Relaxed point defects in CdSb2 (I4122)

Each is one defect in a periodic cell, named by the atoms that it adds and removes. Nearby atoms may have rearranged, and its site needn't be the most stable one. Unless it was free, the lattice is the bulk crystal's, which may come from another functional.

One interstitial Ni atom (Cd16NiSb32, charge +4, atomic moments summing to 1.5 μB), relaxed in r2SCAN+rVV10:
49
Lattice="-8.6496 8.6496 0 -8.6496 -8.6496 0 -8.6496 0 10.0822" pbc="T T T"
Cd -8.753 0.093 0.058
Sb -3.958 -2.168 0.637
Sb -12.733 -2.111 0.594
Sb -4.681 2.151 0.649
Sb -13.319 1.994 0.665
Cd -8.873 4.168 1.248
Cd -8.679 -4.437 1.285
Ni -15.077 -2.746 1.905
Sb -10.868 -0.358 1.946
Sb -2.089 -0.382 1.876
Sb -15.149 0.134 1.866
Sb -6.487 0.369 1.879
Cd -12.753 -4.443 2.526
Cd -13.016 4.319 2.483
Sb -9.008 -2.16 3.072
Sb -17.55 -2.11 3.18
Sb -16.962 2.033 3.161
Sb -8.288 2.18 3.161
Cd -4.335 -0.021 3.725
Cd -13.053 -0.072 3.863
Sb -15.178 -4.485 4.274
Sb -10.729 4.635 4.317
Sb -10.745 -3.905 4.434
Sb -15.113 3.863 4.37
Cd -8.687 -0.011 4.977
Cd -17.276 0.08 5.224
Sb -13.296 -6.32 5.485
Sb -12.554 6.474 5.574
Sb -12.601 -2.171 5.73
Sb -13.326 2.166 5.727
Cd -17.376 -4.278 6.326
Cd -17.249 4.289 6.276
Sb -6.432 0.503 6.713
Sb -10.746 -0.349 6.929
Sb -19.451 -0.4 6.979
Sb -15.101 0.434 7.098
Cd -13.01 4.446 7.535
Cd -13.075 -4.302 7.594
Sb -16.897 -6.449 8.106
Sb -17.584 6.5 8.147
Sb -17.713 -2.179 8.319
Sb -16.944 2.277 8.319
Cd -21.735 -0.012 8.673
Cd -12.865 0.013 8.851
Sb -19.432 4.743 9.35
Sb -19.51 -4.028 9.51
Sb -15.092 -4.797 9.554
Sb -15.047 4.112 9.623
Cd -8.772 0.118 9.968

One interstitial Ni atom (Cd16NiSb32, charge +1, atomic moments summing to 0.7 μB), relaxed in r2SCAN+rVV10:
49
Lattice="-8.6496 8.6496 0 -8.6496 -8.6496 0 -8.6496 0 10.0822" pbc="T T T"
Cd -8.667 0.015 0.012
Sb -12.616 -2.182 0.644
Sb -4.152 -2.126 0.56
Sb -13.393 2.115 0.62
Sb -4.696 2.201 0.657
Cd -8.751 -4.356 1.275
Cd -8.578 4.252 1.328
Sb -10.806 -0.375 1.897
Sb -2.149 -0.383 1.882
Sb -15.176 0.328 1.904
Sb -6.455 0.352 1.883
Ni -10.808 5.644 1.883
Cd -13.052 4.274 2.479
Cd -12.939 -4.311 2.551
Sb -9.02 -2.176 3.151
Sb -17.506 -2.103 3.24
Sb -8.262 2.115 3.199
Sb -16.947 2.168 3.152
Cd -12.995 -0.002 3.771
Cd -4.308 0.045 3.785
Sb -15.096 -4.705 4.415
Sb -10.796 -3.968 4.444
Sb -15.129 3.955 4.415
Sb -10.814 4.702 4.36
Cd -8.616 -0.049 5.054
Cd -17.432 0.218 5.15
Sb -12.645 6.494 5.63
Sb -13.293 -6.455 5.727
Sb -12.603 -2.149 5.672
Sb -13.33 2.158 5.672
Cd -17.261 -4.263 6.264
Cd -17.298 4.324 6.328
Sb -10.757 -0.404 6.938
Sb -6.467 0.39 6.928
Sb -19.502 -0.416 6.98
Sb -15.107 0.347 6.954
Cd -13.017 4.377 7.531
Cd -13.131 -4.166 7.623
Sb -16.976 -6.471 8.14
Sb -17.674 -2.181 8.214
Sb -16.927 2.154 8.208
Sb -17.648 6.453 8.242
Cd -21.699 -0.059 8.847
Cd -12.839 0.191 8.79
Sb -19.479 -3.988 9.431
Sb -15.196 -4.712 9.499
Sb -15.133 3.98 9.461
Sb -19.468 4.677 9.525
Cd -8.694 0.062 10.047

One interstitial Ni atom (Cd16NiSb32, charge +3, atomic moments summing to 1.8 μB), relaxed in r2SCAN+rVV10:
49
Lattice="-8.6496 8.6496 0 -8.6496 -8.6496 0 -8.6496 0 10.0822" pbc="T T T"
Sb -4.166 -2.088 0.578
Sb -13.359 2.092 0.629
Sb -12.63 -2.194 0.657
Sb -4.699 2.181 0.672
Cd -8.745 -4.355 1.271
Cd -8.595 4.263 1.332
Sb -10.809 -0.37 1.889
Sb -2.122 -0.344 1.884
Sb -15.161 0.321 1.906
Sb -6.474 0.34 1.863
Ni -10.827 5.691 1.912
Cd -13.068 4.273 2.482
Cd -12.923 -4.312 2.555
Sb -9.01 -2.159 3.135
Sb -16.943 2.179 3.139
Sb -8.276 2.115 3.185
Sb -17.495 -2.071 3.256
Cd -12.989 -0.01 3.783
Cd -4.341 0.025 3.79
Sb -15.082 -4.717 4.395
Sb -10.773 -3.948 4.437
Sb -15.121 3.947 4.431
Sb -10.789 4.706 4.353
Cd -8.604 -0.045 5.053
Cd -17.447 0.263 5.151
Sb -12.692 6.458 5.621
Sb -13.277 -6.446 5.723
Sb -12.614 -2.155 5.67
Sb -13.35 2.143 5.697
Cd -17.209 -4.253 6.257
Cd -17.299 4.321 6.331
Sb -19.516 -0.44 6.95
Sb -10.747 -0.412 6.939
Sb -6.451 0.412 6.921
Sb -15.132 0.326 6.957
Cd -13.142 -4.161 7.614
Cd -12.999 4.35 7.556
Sb -16.988 -6.458 8.135
Sb -17.68 -2.19 8.192
Sb -16.956 2.149 8.209
Sb -17.635 6.456 8.254
Cd -21.721 -0.114 8.842
Cd -12.844 0.209 8.768
Sb -19.464 -3.984 9.44
Sb -15.16 -4.741 9.517
Sb -15.136 3.948 9.475
Sb -19.477 4.706 9.539
Cd -17.315 -8.579 10.029
Cd -17.351 0.011 10.072

One interstitial Ni atom (Cd32NiSb64), relaxed in r2SCAN+rVV10:
97
Lattice="8.6496 -8.6496 -10.0822 -8.6496 -8.6496 -10.0822 8.6496 8.6496 -10.0822" pbc="T T T"
Sb 9.003 -6.483 -27.11
Sb 4.72 -10.814 -24.572
Sb 3.993 -6.485 -24.58
Cd 8.653 -4.332 -23.937
Sb 6.514 -9.005 -23.311
Cd 4.376 -4.326 -22.677
Sb 9.003 -6.487 -22.043
Sb 8.325 -2.168 -22.041
Cd 4.349 -8.643 -21.426
Sb 2.153 -13.319 -20.835
Sb 2.183 -4.685 -20.809
Sb 10.812 -4.698 -20.776
Sb 6.512 -3.944 -20.75
Cd 0.029 -8.651 -20.18
Cd 0.069 -0.064 -20.224
Sb 4.686 -2.094 -19.591
Sb 4.714 -10.791 -19.526
Sb 3.978 -6.478 -19.542
Sb 13.336 -2.224 -19.472
Cd 0.02 -12.966 -18.917
Cd 0.024 -4.328 -18.913
Cd 8.714 -4.259 -18.843
Sb 6.506 -8.979 -18.255
Sb 2.185 -8.292 -18.28
Sb 15.167 -0.377 -18.311
Sb 6.472 -0.301 -18.295
Sb 2.162 0.376 -18.29
Sb 10.827 0.365 -18.258
Cd 4.294 -4.254 -17.705
Cd 4.321 -12.929 -17.626
Sb -0.344 -10.81 -17.025
Sb 0.386 -6.492 -17.021
Sb -0.322 -2.152 -17.033
Sb 8.249 -2.1 -17.013
Sb 9.037 2.178 -17.001
Sb 9.039 -6.47 -16.933
Cd 4.327 -8.666 -16.371
Cd 4.312 0.016 -16.391
Cd 13.019 -0.002 -16.393
Sb 2.157 -13.335 -15.756
Sb -2.14 -12.617 -15.756
Sb 2.195 -4.696 -15.764
Sb 10.872 -4.496 -15.804
Sb 6.434 -3.919 -15.8
Sb -2.097 -3.946 -15.728
Cd 0.063 -8.656 -15.137
Cd 8.586 -8.703 -15.059
Cd 0.007 0.008 -15.135
Cd 8.66 0.022 -15.108
Sb -3.927 -10.806 -14.491
Sb 4.665 -10.839 -14.485
Sb -4.703 -6.485 -14.493
Sb 3.997 -6.484 -14.498
Ni 9.989 -6.488 -14.493
Sb 4.659 -2.136 -14.498
Sb 3.95 2.165 -14.495
Cd 0.06 -4.317 -13.851
Cd 8.583 -4.271 -13.929
Cd 8.659 4.305 -13.88
Sb -2.093 -9.025 -13.253
Sb 6.441 -9.057 -13.182
Sb 2.192 -8.276 -13.222
Sb 6.487 -0.361 -13.24
Sb 2.151 0.364 -13.229
Sb 10.843 0.355 -13.24
Cd -4.281 -4.341 -12.6
Cd 4.329 -4.311 -12.614
Cd 4.315 4.308 -12.593
Sb 9.034 -6.499 -12.052
Sb 0.386 -6.479 -11.967
Sb -0.345 -2.159 -11.97
Sb 8.285 -2.173 -12
Sb 9.04 2.153 -11.985
Sb 8.252 6.428 -11.975
Cd -4.147 -8.453 -11.352
Cd 4.313 -0.048 -11.362
Cd 4.292 -8.718 -11.284
Sb 2.186 -4.68 -10.703
Sb -2.14 -3.954 -10.688
Sb 6.503 -3.99 -10.73
Sb 6.466 4.626 -10.685
Cd 0.024 -8.643 -10.075
Cd 0.024 -0.008 -10.073
Sb 3.977 -6.491 -9.453
Sb 4.714 -2.181 -9.457
Sb 3.944 2.106 -9.484
Sb -4.708 -6.425 -9.431
Cd 0.025 -4.32 -8.808
Sb 6.513 -0.368 -8.213
Sb 2.151 0.348 -8.153
Cd 4.353 -4.333 -7.563
Cd 4.506 4.128 -7.555
Sb -0.362 -2.141 -6.912
Cd 4.363 0.019 -6.303
Sb 2.197 -4.677 -5.664
Sb -2.16 -3.961 -5.664
Sb 2.211 0.17 -3.091

One interstitial Zn atom (Cd32Sb64Zn, charge +2), relaxed in r2SCAN+rVV10:
97
Lattice="8.6496 -8.6496 -10.0822 -8.6496 -8.6496 -10.0822 8.6496 8.6496 -10.0822" pbc="T T T"
Sb 9.009 -6.491 -27.106
Cd 8.601 -8.603 -25.19
Sb 4.624 -10.818 -24.577
Sb 3.925 -6.457 -24.556
Cd 8.641 -4.336 -23.938
Sb 6.436 -9.009 -23.319
Cd 4.173 -4.277 -22.712
Cd 12.966 -4.329 -22.677
Sb 8.326 -2.158 -22.051
Sb 8.924 -6.48 -21.965
Cd 4.278 -8.683 -21.411
Sb 6.423 -3.908 -20.898
Sb 2.162 -13.336 -20.805
Sb 2.124 -4.696 -20.761
Sb 10.806 -4.695 -20.716
Cd 0.012 -8.67 -20.157
Sb 4.675 -10.825 -19.525
Sb 3.951 -6.491 -19.541
Sb 13.209 -2.156 -19.463
Sb 4.686 -2.133 -19.534
Cd 0.007 -12.974 -18.911
Cd 8.143 -4.84 -18.905
Cd -0.014 -4.318 -18.856
Sb 2.153 -8.284 -18.266
Zn 10.787 -3.318 -18.279
Sb 6.543 -0.362 -18.315
Sb 2.156 0.342 -18.268
Sb 10.811 0.427 -18.259
Sb 6.462 -9.018 -18.249
Sb 15.08 -0.366 -18.23
Cd 4.317 -4.312 -17.682
Cd 4.301 -12.974 -17.634
Sb 8.399 -2.154 -17.079
Sb -0.373 -10.827 -17.018
Sb 0.351 -6.49 -16.994
Sb -0.384 -2.137 -17
Sb 8.977 2.194 -17.001
Sb 9.034 -6.609 -16.915
Cd 4.281 -8.686 -16.371
Cd 4.362 0.028 -16.389
Cd 12.947 0.037 -16.348
Sb 2.192 -4.701 -15.772
Sb 10.81 -4.68 -15.815
Sb 6.566 -3.996 -15.847
Sb 2.149 -13.341 -15.739
Sb -2.161 -12.63 -15.739
Sb -2.12 -3.921 -15.645
Cd 0.031 -8.686 -15.131
Cd 8.683 -0.004 -15.139
Sb -4.626 -6.474 -14.577
Sb 4.757 -2.19 -14.575
Sb -3.931 -10.805 -14.477
Sb 4.664 -10.833 -14.471
Sb 3.988 -6.49 -14.508
Sb 3.923 2.153 -14.463
Cd 8.634 -4.318 -13.856
Cd 0.141 -4.275 -13.828
Cd 8.61 4.327 -13.819
Sb 6.508 -0.368 -13.266
Sb -2.123 -9.003 -13.229
Sb 6.455 -9.036 -13.186
Sb 2.174 -8.271 -13.236
Sb 2.097 0.389 -13.187
Sb 10.79 0.379 -13.216
Cd -4.322 -4.341 -12.6
Cd 4.354 -4.323 -12.636
Sb 0.381 -6.464 -11.983
Sb 9.032 -6.498 -11.996
Sb -0.413 -2.152 -11.983
Sb 8.289 -2.165 -11.986
Sb 8.975 2.158 -11.95
Sb 8.193 6.449 -11.879
Cd -4.287 -8.603 -11.356
Cd 4.286 -0.189 -11.422
Cd 4.281 -8.657 -11.322
Sb 2.193 -4.664 -10.726
Sb -2.179 -3.976 -10.712
Sb 6.505 -3.989 -10.725
Sb 6.382 4.641 -10.61
Cd 0.038 -8.625 -10.104
Cd 8.612 -8.641 -10.071
Cd -0.019 -0.076 -10.054
Sb 3.984 -6.461 -9.461
Sb 3.919 2.031 -9.527
Sb -4.706 -6.49 -9.445
Sb 4.707 -2.202 -9.446
Cd 0.003 -4.342 -8.853
Sb 6.491 -0.373 -8.201
Sb 2.149 0.27 -8.178
Cd 4.786 3.859 -7.573
Cd 4.312 -4.343 -7.525
Sb -0.41 -2.203 -6.929
Cd 4.323 -0.07 -6.313
Sb 2.127 -4.658 -5.653
Sb -2.193 -4.003 -5.646
Cd 0.021 -0.188 -4.952
Sb 2.215 0.389 -3.185

One interstitial Zn atom (Cd32Sb64Zn, charge +1, atomic moments summing to 0.5 μB), relaxed in r2SCAN+rVV10:
97
Lattice="8.6496 -8.6496 -10.0822 -8.6496 -8.6496 -10.0822 8.6496 8.6496 -10.0822" pbc="T T T"
Sb 9.024 -6.463 -27.081
Sb 4.736 -10.789 -24.568
Sb 3.972 -6.513 -24.629
Cd 8.677 -4.338 -23.966
Sb 6.517 -8.97 -23.3
Cd 4.186 -4.321 -22.774
Cd 4.327 -12.94 -22.683
Cd 12.968 -4.27 -22.666
Sb 8.997 -6.421 -21.981
Sb 8.337 -2.165 -22.027
Cd 4.327 -8.681 -21.428
Sb 6.394 -3.916 -20.902
Sb 2.181 -13.323 -20.794
Sb 2.163 -4.711 -20.785
Sb 10.832 -4.593 -20.736
Cd 0.025 -8.656 -20.17
Sb 3.977 -6.506 -19.553
Sb 4.723 -10.811 -19.531
Zn 9.603 -2.267 -19.525
Sb 4.644 -2.156 -19.528
Sb 13.416 -2.161 -19.538
Cd 0.022 -12.967 -18.903
Cd 8.11 -4.957 -18.939
Cd 0.006 -4.321 -18.88
Sb 6.517 -9.015 -18.258
Sb 2.176 -8.295 -18.272
Sb 15.186 -0.336 -18.266
Sb 10.816 0.269 -18.341
Sb 2.163 0.391 -18.279
Sb 6.415 -0.386 -18.186
Cd 4.308 -4.35 -17.673
Cd 4.341 -12.95 -17.639
Sb 8.331 -2.157 -17.07
Sb 9.005 2.101 -17.075
Sb -0.344 -10.805 -17.015
Sb 0.381 -6.492 -17.007
Sb -0.314 -2.133 -17.014
Sb 9.111 -6.561 -16.891
Cd 4.324 -8.679 -16.39
Cd 12.966 -0.047 -16.417
Cd 4.197 -0.009 -16.303
Sb 2.204 -4.715 -15.753
Sb 10.846 -4.626 -15.765
Sb 6.536 -4.031 -15.829
Sb 2.192 -13.321 -15.746
Sb -2.148 -12.588 -15.733
Sb -2.116 -3.936 -15.745
Cd 0.029 -8.662 -15.127
Cd 0.029 0.028 -15.103
Cd 8.685 -0.007 -15.115
Sb -3.905 -10.764 -14.451
Sb 4.744 -10.825 -14.503
Sb 3.997 -6.519 -14.495
Sb -4.655 -6.442 -14.505
Sb 4.748 -2.21 -14.535
Sb 3.967 2.189 -14.448
Cd 8.671 -4.314 -13.864
Cd 0.066 -4.197 -13.903
Cd 8.687 4.305 -13.882
Sb 6.504 -0.379 -13.254
Sb 6.536 -9.026 -13.236
Sb -2.112 -8.94 -13.159
Sb 2.194 -8.336 -13.228
Sb 10.837 0.349 -13.24
Sb 2.153 0.413 -13.159
Cd 4.382 -4.353 -12.617
Sb 0.447 -6.428 -12.077
Sb 9.037 -6.477 -11.982
Sb 8.303 -2.163 -11.981
Sb -0.344 -2.13 -11.964
Sb 9.026 2.144 -11.987
Sb 8.332 6.47 -11.978
Cd 4.375 -8.667 -11.361
Cd -4.349 -8.627 -11.316
Cd 4.362 0.025 -11.332
Sb 2.213 -4.677 -10.713
Sb -2.14 -3.958 -10.727
Sb 6.506 -3.965 -10.705
Sb 6.531 4.662 -10.724
Cd -0.395 -8.168 -10.055
Cd 0.03 -0.011 -10.048
Sb 3.974 -6.524 -9.488
Sb 4.704 -2.163 -9.451
Sb -4.671 -6.461 -9.443
Sb 3.978 2.206 -9.416
Cd 0.016 -4.338 -8.858
Sb 6.51 -0.359 -8.2
Sb 2.217 0.346 -8.191
Cd 4.37 -4.357 -7.572
Cd 4.385 4.355 -7.544
Sb -0.339 -2.195 -6.956
Cd 4.386 0.027 -6.285
Sb 2.165 -4.736 -5.738
Sb -2.129 -4 -5.681
Cd 0.066 -0.149 -4.999
Sb 2.204 0.392 -3.157
Cd 0.012 0.004 -0.027
